Relaxed crystal structures

PrFe4P12 (Im-3), relaxed in PBE:
{"group": "Im-3", "cell": {"a": 7.823}, "sites": [["Pr", "2a", 0, 0, 0], ["Fe", "8c", 0.25, 0.25, 0.25], ["P", "24g", 0, 0.1519, 0.3532]]}

PrRu4P12 (Im-3), relaxed in PBE:
{"group": "Im-3", "cell": {"a": 8.105}, "sites": [["Pr", "2a", 0, 0, 0], ["Ru", "8c", 0.25, 0.25, 0.25], ["P", "24g", 0, 0.144, 0.3577]]}

LaRh4P12 (Im-3), relaxed in PBE:
{"group": "Im-3", "cell": {"a": 8.132}, "sites": [["La", "2a", 0, 0, 0], ["Rh", "8c", 0.25, 0.25, 0.25], ["P", "24g", 0, 0.1393, 0.3568]]}

BaRh4P12 (Im-3), relaxed in PBE:
{"group": "Im-3", "cell": {"a": 8.167}, "sites": [["Ba", "2a", 0, 0, 0], ["Rh", "8c", 0.25, 0.25, 0.25], ["P", "24g", 0, 0.1429, 0.3615]]}

SrRh4P12 (Im-3), relaxed in PBE:
{"group": "Im-3", "cell": {"a": 8.135}, "sites": [["Sr", "2a", 0, 0, 0], ["Rh", "8c", 0.25, 0.25, 0.25], ["P", "24g", 0, 0.1421, 0.3605]]}

BaIr4P12 (Im-3), relaxed in PBE:
{"group": "Im-3", "cell": {"a": 8.173}, "sites": [["Ba", "2a", 0, 0, 0], ["Ir", "8c", 0.25, 0.25, 0.25], ["P", "24g", 0, 0.1429, 0.3604]]}

LaOs4P12 (Im-3), relaxed in PBE:
{"group": "Im-3", "cell": {"a": 8.14}, "sites": [["La", "2a", 0, 0, 0], ["Os", "8c", 0.25, 0.25, 0.25], ["P", "24g", 0, 0.1439, 0.3571]]}

LaMo4P12 (Im-3), relaxed in PBE:
{"group": "Im-3", "cell": {"a": 8.391}, "sites": [["La", "2a", 0, 0, 0], ["Mo", "8c", 0.25, 0.25, 0.25], ["P", "24g", 0, 0.1368, 0.3602]]}

BaOs4P12 (Im-3), relaxed in PBE:
{"group": "Im-3", "cell": {"a": 8.176}, "sites": [["Ba", "2a", 0, 0, 0], ["Os", "8c", 0.25, 0.25, 0.25], ["P", "24g", 0, 0.1451, 0.3597]]}

CsRh4P12 (Im-3), relaxed in PBE:
{"group": "Im-3", "cell": {"a": 8.184}, "sites": [["Cs", "2a", 0, 0, 0], ["Rh", "8c", 0.25, 0.25, 0.25], ["P", "24g", 0, 0.1422, 0.3608]]}

LaRu4P12 (Im-3), relaxed in PBE:
{"group": "Im-3", "cell": {"a": 8.109}, "sites": [["La", "2a", 0, 0, 0], ["Ru", "8c", 0.25, 0.25, 0.25], ["P", "24g", 0, 0.1444, 0.3579]]}
